Relaxed structures: F-43m LiZnP(110) on I-42d CuGaS2(101)

4 cells of LiZnP(110) on 3 of CuGaS2(101), with [1-1-1] along [1-3-1]; the film is strained by +3.1% and −1.1% in the plane and −0.5% along its normal. The learned potential PET-MAD placed the film on the substrate, for up to three pairs of terminations. DFT then relaxed up to 6 Å on each side of the interface, with the rest of the substrate held and the rest of the film rigid, and the same atoms of each slab alone.

The interface (30 Cu, 30 Ga, 44 Li, 44 P, 60 S and 44 Zn atoms), relaxed in r2SCAN+rVV10:
252
Lattice="7.9583 5.8653 0 -7.9583 5.8653 0 0 0 57.6" pbc="T T F"
S -6.631 5.031 6.514
S -1.326 5.031 6.514
S 3.98 5.031 6.514
S 1.266 2.735 7.501
S -1.387 8.601 7.501
S 3.919 8.601 7.501
Ga -5.686 6.636 7.639
Ga -0.381 6.636 7.639
Ga 4.925 6.636 7.639
Ga -2.661 4.394 8.193
Ga 2.645 4.394 8.193
Ga -0.008 10.259 8.193
S -3.904 6.236 8.922
S 1.401 6.236 8.922
S 6.707 6.236 8.922
Cu 0.099 2.175 9.382
Cu -2.554 8.04 9.382
Cu 2.752 8.04 9.382
S -1.339 3.873 10.024
S 3.967 3.873 10.024
S 1.314 9.738 10.024
Cu -5.339 5.646 10.604
Cu -0.033 5.646 10.604
Cu 5.272 5.646 10.604
S 1.327 1.569 11.216
S -1.326 7.435 11.216
S 3.98 7.435 11.216
Ga -2.653 3.332 11.806
Ga 2.653 3.332 11.806
Ga 0 9.197 11.806
S -3.982 5.098 12.397
S 1.324 5.098 12.397
S 6.629 5.098 12.397
Ga 0 0.999 12.989
Ga -2.653 6.865 12.989
Ga 2.653 6.865 12.989
S -1.326 2.767 13.582
S -3.979 8.632 13.582
S 1.326 8.632 13.582
Cu -5.306 4.532 14.172
Cu 0 4.532 14.172
Cu 5.306 4.532 14.172
S -6.629 6.298 14.763
S -1.324 6.298 14.763
S 3.982 6.298 14.763
Cu -2.653 2.199 15.354
Cu 2.653 2.199 15.354
Cu 0 8.065 15.354
S -3.979 3.964 15.944
S 1.326 3.964 15.944
S -1.326 9.83 15.944
Ga -2.653 5.732 16.537
Ga 2.653 5.732 16.537
Ga 0 11.597 16.537
S -1.329 1.633 17.129
S -3.982 7.498 17.129
S 1.324 7.498 17.129
Ga 0 3.399 17.72
Ga -2.653 9.264 17.72
Ga 2.653 9.264 17.72
S -6.632 5.166 18.314
S -1.326 5.166 18.314
S 3.979 5.166 18.314
Cu -5.306 6.931 18.903
Cu 0 6.932 18.903
Cu 5.306 6.931 18.903
S 1.329 2.832 19.495
S -1.324 8.698 19.495
S 3.982 8.698 19.495
Cu -2.653 4.599 20.086
Cu 2.653 4.599 20.086
Cu 0 10.464 20.086
S -3.979 6.364 20.676
S 1.326 6.364 20.676
S 6.632 6.364 20.676
Ga 0 2.266 21.269
Ga -2.653 8.131 21.269
Ga 2.653 8.131 21.269
S -1.329 4.032 21.861
S 3.977 4.032 21.861
S 1.324 9.898 21.861
Ga -5.306 5.798 22.452
Ga 0 5.798 22.452
Ga 5.306 5.799 22.452
S 1.326 1.701 23.046
S -1.326 7.566 23.046
S 3.979 7.566 23.046
Cu -2.653 3.466 23.635
Cu 2.653 3.466 23.635
Cu 0 9.331 23.635
S 6.644 5.232 24.215
S -3.98 5.252 24.211
S 1.372 5.253 24.196
Cu 0.076 1.075 24.882
Cu -2.595 6.97 24.868
Cu 2.698 7.001 24.87
S -1.246 2.89 25.334
S -3.985 8.709 25.364
S 1.323 8.76 25.385
Ga -5.377 4.693 25.934
Ga 0.088 4.633 25.972
Ga 5.306 4.616 25.955
S 4.014 6.385 26.645
S -1.154 6.46 26.574
S -6.726 6.355 26.783
Ga -2.561 2.294 27.093
Ga 2.668 2.255 27.162
Ga 0.141 8.22 27.279
S -3.853 4.141 27.517
S 1.487 4.148 27.707
Cu -2.927 6.144 27.791
S -1.376 9.934 27.769
Cu 3.018 5.807 28.697
Cu 7.733 5.796 28.825
S -1.445 1.915 28.999
S -4.09 7.584 29
S 1.542 7.687 28.959
Cu 4.709 3.854 29.074
Cu -0.057 3.66 29.227
Cu 2.92 9.387 29.28
Li -5.854 6.409 30.394
Li -2.396 6.322 30.592
Li 5.675 6.368 30.688
P 3.631 4.872 30.804
Li 1.468 6.388 30.846
P -0.169 10.722 30.95
P -4.216 4.637 31.073
P -0.357 4.81 31.116
Zn -2.237 3.413 31.192
Zn 1.674 3.623 31.286
Zn 1.67 9.342 31.328
Zn -2.162 9.516 31.277
Zn -0.245 0.377 32.887
P 1.73 1.832 32.87
Li 3.703 3.291 32.932
Zn -4.283 6.206 32.911
Zn 3.722 6.265 32.883
P -2.271 7.722 32.873
P -2.248 1.782 32.957
Li -0.303 3.263 33.036
Zn -0.288 6.277 33.014
P 1.712 7.67 33.009
Li -0.25 9.172 33.012
Li -4.234 3.24 33.052
Zn 1.731 3.314 34.928
P 3.712 4.775 34.911
Li 5.709 6.236 34.945
Li -6.242 6.27 34.922
Li -2.279 6.272 34.931
Zn -2.263 9.189 34.943
Zn -2.267 3.312 34.958
P -4.248 4.796 34.964
P -0.283 4.782 34.974
Li 1.725 6.223 34.971
Zn 1.719 9.191 34.978
P -0.262 10.65 34.953
Zn -0.27 0.382 36.945
P -2.26 1.848 36.945
P 1.72 1.848 36.945
Li -4.249 3.314 36.945
Li -0.27 3.314 36.945
Li 3.709 3.314 36.945
Zn -4.249 6.247 36.945
Zn -0.27 6.247 36.945
Zn 3.709 6.247 36.945
P -2.26 7.713 36.945
P 1.72 7.713 36.945
Li -0.27 9.18 36.945
Zn -2.26 3.314 38.947
Zn 1.72 3.314 38.947
P -4.249 4.78 38.947
P -0.27 4.78 38.947
P 3.709 4.78 38.947
Li -6.239 6.247 38.947
Li -2.26 6.247 38.947
Li 1.72 6.247 38.947
Li 5.699 6.247 38.947
Zn -2.26 9.18 38.947
Zn 1.72 9.18 38.947
P -0.27 10.646 38.947
Zn -0.27 0.382 40.949
P -2.26 1.848 40.949
P 1.72 1.848 40.949
Li -4.249 3.314 40.949
Li -0.27 3.314 40.949
Li 3.709 3.314 40.949
Zn -4.249 6.247 40.949
Zn -0.27 6.247 40.949
Zn 3.709 6.247 40.949
P -2.26 7.713 40.949
P 1.72 7.713 40.949
Li -0.27 9.18 40.949
Zn -2.26 3.314 42.951
Zn 1.72 3.314 42.951
P -4.249 4.78 42.951
P -0.27 4.78 42.951
P 3.709 4.78 42.951
Li -6.239 6.247 42.951
Li -2.26 6.247 42.951
Li 1.72 6.247 42.951
Li 5.699 6.247 42.951
Zn -2.26 9.18 42.951
Zn 1.72 9.18 42.951
P -0.27 10.646 42.951
Zn -0.27 0.382 44.953
P -2.26 1.848 44.953
P 1.72 1.848 44.953
Li -4.249 3.314 44.953
Li -0.27 3.314 44.953
Li 3.709 3.314 44.953
Zn -4.249 6.247 44.953
Zn -0.27 6.247 44.953
Zn 3.709 6.247 44.953
P -2.26 7.713 44.953
P 1.72 7.713 44.953
Li -0.27 9.18 44.953
Zn -2.259 3.331 46.935
Zn 1.72 3.331 46.935
P -4.249 4.789 46.925
P -0.27 4.789 46.925
P 3.71 4.789 46.925
Li -6.237 6.261 46.949
Li -2.258 6.261 46.949
Li 1.721 6.261 46.949
Li 5.7 6.261 46.949
Zn -2.259 9.196 46.935
Zn 1.72 9.196 46.935
P -0.27 10.655 46.925
Li -4.249 3.254 48.858
Li -0.27 3.254 48.858
Li 3.709 3.254 48.858
Li -0.27 9.119 48.858
Zn -0.269 0.335 48.975
P -2.259 1.807 48.984
P 1.72 1.807 48.984
Zn -4.248 6.2 48.975
Zn -0.269 6.2 48.975
Zn 3.71 6.2 48.975
P -2.259 7.672 48.984
P 1.72 7.672 48.984
Zn -2.259 3.651 50.513
Zn 1.72 3.651 50.513
Zn -2.259 9.516 50.513
Zn 1.72 9.516 50.513
P -4.248 4.771 50.935
P -0.269 4.771 50.935
P 3.71 4.771 50.935
P -0.269 10.636 50.935
Li -6.237 6.261 51.125
Li -2.258 6.261 51.125
Li 1.721 6.261 51.125
Li 5.7 6.261 51.125

The strained slab of F-43m LiZnP(110) alone (44 Li, 44 P and 44 Zn atoms), relaxed in r2SCAN+rVV10:
132
Lattice="7.9583 5.8653 0 -7.9583 5.8653 0 0 0 33.6" pbc="T T F"
Li -6.236 6.288 6.584
Li -2.256 6.288 6.584
Li 1.723 6.288 6.584
Li 5.702 6.288 6.584
P -4.246 4.785 6.788
P -0.267 4.785 6.788
P 3.713 4.785 6.788
P -0.267 10.651 6.788
Zn -2.256 3.663 7.233
Zn 1.723 3.663 7.233
Zn -2.256 9.528 7.233
Zn 1.723 9.528 7.233
Zn -0.266 0.343 8.752
P -2.256 1.82 8.761
P 1.723 1.82 8.761
Zn -4.246 6.208 8.752
Zn -0.266 6.208 8.752
Zn 3.713 6.208 8.752
P -2.256 7.686 8.761
P 1.723 7.686 8.761
Li -4.246 3.274 8.867
Li -0.266 3.274 8.867
Li 3.713 3.274 8.867
Li -0.266 9.139 8.867
Zn -2.256 3.33 10.813
Zn 1.723 3.331 10.813
P -4.246 4.79 10.814
P -0.266 4.79 10.814
P 3.713 4.79 10.814
Li -6.235 6.264 10.787
Li -2.256 6.264 10.787
Li 1.723 6.264 10.787
Li 5.702 6.264 10.787
Zn -2.256 9.196 10.813
Zn 1.723 9.196 10.813
P -0.266 10.655 10.814
Zn -0.267 0.384 12.794
P -2.256 1.851 12.794
P 1.723 1.851 12.794
Li -4.246 3.317 12.794
Li -0.267 3.317 12.794
Li 3.713 3.317 12.794
Zn -4.246 6.25 12.794
Zn -0.267 6.25 12.794
Zn 3.713 6.25 12.794
P -2.256 7.716 12.794
P 1.723 7.716 12.794
Li -0.267 9.182 12.794
Zn -2.256 3.317 14.796
Zn 1.723 3.317 14.796
P -4.246 4.783 14.796
P -0.267 4.783 14.796
P 3.713 4.783 14.796
Li -6.235 6.25 14.796
Li -2.256 6.25 14.796
Li 1.723 6.25 14.796
Li 5.702 6.25 14.796
Zn -2.256 9.182 14.796
Zn 1.723 9.182 14.796
P -0.267 10.649 14.796
Zn -0.267 0.384 16.798
P -2.256 1.851 16.798
P 1.723 1.851 16.798
Li -4.246 3.317 16.798
Li -0.267 3.317 16.798
Li 3.713 3.317 16.798
Zn -4.246 6.25 16.798
Zn -0.267 6.25 16.798
Zn 3.713 6.25 16.798
P -2.256 7.716 16.798
P 1.723 7.716 16.798
Li -0.267 9.182 16.798
Zn -2.256 3.317 18.8
Zn 1.723 3.317 18.8
P -4.246 4.783 18.8
P -0.267 4.783 18.8
P 3.713 4.783 18.8
Li -6.235 6.25 18.8
Li -2.256 6.25 18.8
Li 1.723 6.25 18.8
Li 5.702 6.25 18.8
Zn -2.256 9.182 18.8
Zn 1.723 9.182 18.8
P -0.267 10.649 18.8
Zn -0.267 0.384 20.803
P -2.256 1.851 20.803
P 1.723 1.851 20.803
Li -4.246 3.317 20.803
Li -0.267 3.317 20.803
Li 3.713 3.317 20.803
Zn -4.246 6.25 20.803
Zn -0.267 6.25 20.803
Zn 3.713 6.25 20.803
P -2.256 7.716 20.803
P 1.723 7.716 20.803
Li -0.267 9.182 20.803
Zn -2.256 3.334 22.784
Zn 1.724 3.334 22.784
P -4.245 4.792 22.775
P -0.266 4.792 22.775
P 3.713 4.792 22.775
Li -6.234 6.263 22.798
Li -2.255 6.263 22.798
Li 1.724 6.263 22.798
Li 5.704 6.263 22.798
Zn -2.256 9.199 22.784
Zn 1.724 9.199 22.784
P -0.266 10.657 22.775
Li -4.245 3.257 24.708
Li -0.266 3.257 24.708
Li 3.713 3.257 24.708
Li -0.266 9.122 24.708
Zn -0.265 0.337 24.824
P -2.255 1.81 24.833
P 1.724 1.81 24.833
Zn -4.245 6.203 24.824
Zn -0.265 6.203 24.824
Zn 3.714 6.203 24.824
P -2.255 7.675 24.833
P 1.724 7.675 24.833
Zn -2.256 3.653 26.362
Zn 1.724 3.653 26.362
Zn -2.256 9.519 26.362
Zn 1.724 9.519 26.362
P -4.245 4.774 26.785
P -0.266 4.774 26.785
P 3.713 4.774 26.785
P -0.266 10.639 26.785
Li -6.234 6.264 26.974
Li -2.255 6.264 26.974
Li 1.724 6.264 26.974
Li 5.703 6.264 26.974

The interface (30 Cu, 30 Ga, 44 Li, 44 P, 60 S and 44 Zn atoms), relaxed in r2SCAN+rVV10:
252
Lattice="7.9583 5.8653 0 -7.9583 5.8653 0 0 0 57.6" pbc="T T F"
S -1.647 1.563 6.517
S -4.299 7.428 6.517
S 1.006 7.428 6.517
Cu -0.073 0.267 7.071
Cu -2.726 6.132 7.071
Cu 2.58 6.132 7.071
Cu -0.305 2.854 7.723
Cu -2.958 8.719 7.723
Cu 2.348 8.719 7.723
S -6.537 4.95 8.023
S -1.231 4.95 8.023
S 4.074 4.95 8.023
Ga -5.22 6.821 8.474
Ga 0.085 6.821 8.474
Ga 5.391 6.821 8.474
S 1.361 2.685 9.18
S -1.292 8.55 9.18
S 4.013 8.55 9.18
Ga -2.66 4.486 9.769
Ga 2.645 4.486 9.769
Ga -0.008 10.351 9.769
S -3.987 6.245 10.354
S 1.318 6.245 10.354
S 6.624 6.245 10.354
Cu 0.001 2.138 10.931
Cu -2.652 8.004 10.931
Cu 2.654 8.004 10.931
S -1.324 3.899 11.53
S 3.982 3.899 11.53
S 1.329 9.764 11.53
Cu -5.306 5.665 12.122
Cu 0 5.665 12.122
Cu 5.306 5.665 12.122
S 1.326 1.565 12.711
S -1.326 7.43 12.711
S 3.979 7.43 12.711
Ga -2.653 3.332 13.305
Ga 2.653 3.332 13.305
Ga 0 9.197 13.305
S -3.982 5.098 13.896
S 1.324 5.098 13.896
S 6.629 5.098 13.896
Ga 0 0.999 14.488
Ga -2.653 6.865 14.488
Ga 2.653 6.865 14.488
S -1.326 2.767 15.081
S -3.979 8.632 15.081
S 1.326 8.632 15.081
Cu -5.306 4.532 15.671
Cu 0 4.532 15.671
Cu 5.306 4.532 15.671
S -6.629 6.298 16.262
S -1.324 6.298 16.262
S 3.982 6.298 16.262
Cu -2.653 2.199 16.854
Cu 2.653 2.199 16.854
Cu 0 8.065 16.854
S -3.979 3.964 17.443
S 1.326 3.964 17.443
S -1.326 9.83 17.443
Ga -2.653 5.732 18.037
Ga 2.653 5.732 18.037
Ga 0 11.597 18.037
S -1.329 1.633 18.628
S -3.982 7.498 18.628
S 1.324 7.498 18.628
Ga 0 3.399 19.22
Ga -2.653 9.264 19.22
Ga 2.653 9.264 19.22
S -6.632 5.166 19.813
S -1.326 5.166 19.813
S 3.979 5.166 19.813
Cu -5.306 6.931 20.402
Cu 0 6.932 20.402
Cu 5.306 6.931 20.402
S 1.329 2.832 20.994
S -1.324 8.698 20.994
S 3.982 8.698 20.994
Cu -2.653 4.599 21.585
Cu 2.653 4.599 21.585
Cu 0 10.464 21.585
S -3.979 6.364 22.175
S 1.326 6.364 22.175
S 6.632 6.364 22.175
Ga 0 2.266 22.768
Ga -2.653 8.131 22.768
Ga 2.653 8.131 22.768
S -1.329 4.032 23.36
S 3.977 4.032 23.36
S 1.324 9.898 23.36
Ga -5.313 5.808 23.938
Ga 0.004 5.787 23.943
Ga 5.304 5.806 23.936
S -1.301 7.565 24.522
S 3.994 7.579 24.529
S 1.308 1.699 24.569
Cu 2.66 3.451 25.134
Cu -0.019 9.351 25.127
Cu -2.557 3.409 25.222
S -3.946 5.204 25.663
S 1.288 5.177 25.718
S 6.674 5.299 25.684
Cu 2.572 6.99 26.196
Cu -2.587 6.923 26.285
Cu -0.016 1.215 26.41
S -3.842 8.752 26.795
S 1.315 8.766 26.883
S -1.405 2.875 27.151
Ga 5.289 4.739 27.399
Ga -5.384 4.768 27.358
Ga 0.024 4.623 27.567
S 3.871 6.421 27.958
S -1.315 6.399 28.092
S -6.51 6.554 28.119
Ga 2.978 2.337 28.672
Ga 0.013 8.181 28.685
Ga -2.966 2.31 28.845
S 1.65 4.202 29.116
S -1.177 10.182 29.053
S -4.186 4.254 29.221
Li 2.592 6.155 30.144
Li -2.44 5.788 30.163
Li -5.906 6.036 30.536
Li 6.517 6.023 30.777
P -3.778 7.819 30.788
P 0.537 7.792 30.915
Zn -1.688 8.986 31.07
Zn 2.533 9.04 31.124
P 0.31 1.779 31.196
P 4.492 7.647 31.163
Zn 2.149 3.154 31.328
Zn -1.54 2.997 31.539
P -1.641 4.929 32.814
Zn 0.399 6.226 32.808
Li 4.297 3.312 32.921
P -5.598 4.799 32.927
Zn -3.702 6.273 32.851
Li 0.395 9.209 32.914
Zn 0.335 0.341 33.019
P 6.335 4.68 32.974
P 2.353 4.817 32.974
Zn 4.399 6.098 32.992
Li -3.6 3.421 33.067
Li 0.366 3.375 33.14
Li -5.597 6.226 34.944
Li -1.623 6.224 34.902
Li 2.337 6.24 34.949
P -3.623 7.692 34.907
P 0.37 7.693 34.9
P 4.351 7.685 34.934
Zn -1.621 9.128 34.939
Zn 2.344 9.159 34.93
P 0.359 1.82 35.008
Zn -1.634 3.277 34.978
Zn 2.367 3.303 34.956
Li 6.337 6.2 34.952
Zn 0.364 0.361 36.94
Li -3.615 3.293 36.94
Li 0.364 3.293 36.94
Li 4.343 3.294 36.94
P -5.604 4.76 36.94
P -1.625 4.76 36.94
P 2.354 4.76 36.94
P 6.333 4.76 36.94
Zn -3.615 6.226 36.94
Zn 0.364 6.226 36.94
Zn 4.343 6.226 36.94
Li 0.364 9.159 36.94
P 0.364 1.827 38.942
Zn -1.625 3.293 38.942
Zn 2.354 3.293 38.942
Li -5.604 6.226 38.942
Li -1.625 6.226 38.942
Li 2.354 6.226 38.942
Li 6.333 6.226 38.942
P -3.615 7.692 38.942
P 0.364 7.693 38.942
P 4.343 7.693 38.942
Zn -1.625 9.159 38.942
Zn 2.354 9.159 38.942
Zn 0.364 0.361 40.945
Li -3.615 3.293 40.945
Li 0.364 3.293 40.945
Li 4.343 3.294 40.945
P -5.604 4.76 40.945
P -1.625 4.76 40.945
P 2.354 4.76 40.945
P 6.333 4.76 40.945
Zn -3.615 6.226 40.945
Zn 0.364 6.226 40.945
Zn 4.343 6.226 40.945
Li 0.364 9.159 40.945
P 0.364 1.827 42.947
Zn -1.625 3.293 42.947
Zn 2.354 3.293 42.947
Li -5.604 6.226 42.947
Li -1.625 6.226 42.947
Li 2.354 6.226 42.947
Li 6.333 6.226 42.947
P -3.615 7.692 42.947
P 0.364 7.693 42.947
P 4.343 7.693 42.947
Zn -1.625 9.159 42.947
Zn 2.354 9.159 42.947
Zn 0.364 0.361 44.949
Li -3.615 3.293 44.949
Li 0.364 3.293 44.949
Li 4.343 3.294 44.949
P -5.604 4.76 44.949
P -1.625 4.76 44.949
P 2.354 4.76 44.949
P 6.333 4.76 44.949
Zn -3.615 6.226 44.949
Zn 0.364 6.226 44.949
Zn 4.343 6.226 44.949
Li 0.364 9.159 44.949
P 0.365 1.819 46.921
Zn -1.625 3.277 46.93
Zn 2.354 3.277 46.93
Li -5.603 6.212 46.945
Li -1.624 6.212 46.945
Li 2.355 6.212 46.945
Li 6.334 6.212 46.945
P -3.615 7.684 46.921
P 0.365 7.684 46.921
P 4.344 7.684 46.921
Zn -1.625 9.142 46.93
Zn 2.354 9.142 46.93
Li -3.615 3.354 48.854
Li 0.365 3.354 48.854
Li 4.344 3.354 48.854
Li 0.365 9.219 48.854
Zn 0.365 0.408 48.97
P -5.604 4.801 48.979
P -1.625 4.801 48.979
P 2.354 4.801 48.979
P 6.334 4.801 48.979
Zn -3.614 6.273 48.97
Zn 0.365 6.273 48.97
Zn 4.345 6.273 48.97
Zn -1.625 2.957 50.508
Zn 2.354 2.957 50.508
Zn -1.625 8.822 50.508
Zn 2.354 8.822 50.508
P 0.365 1.837 50.931
P -3.614 7.702 50.931
P 0.365 7.702 50.931
P 4.344 7.702 50.931
Li -5.603 6.212 51.121
Li -1.624 6.212 51.121
Li 2.355 6.212 51.121
Li 6.334 6.212 51.121
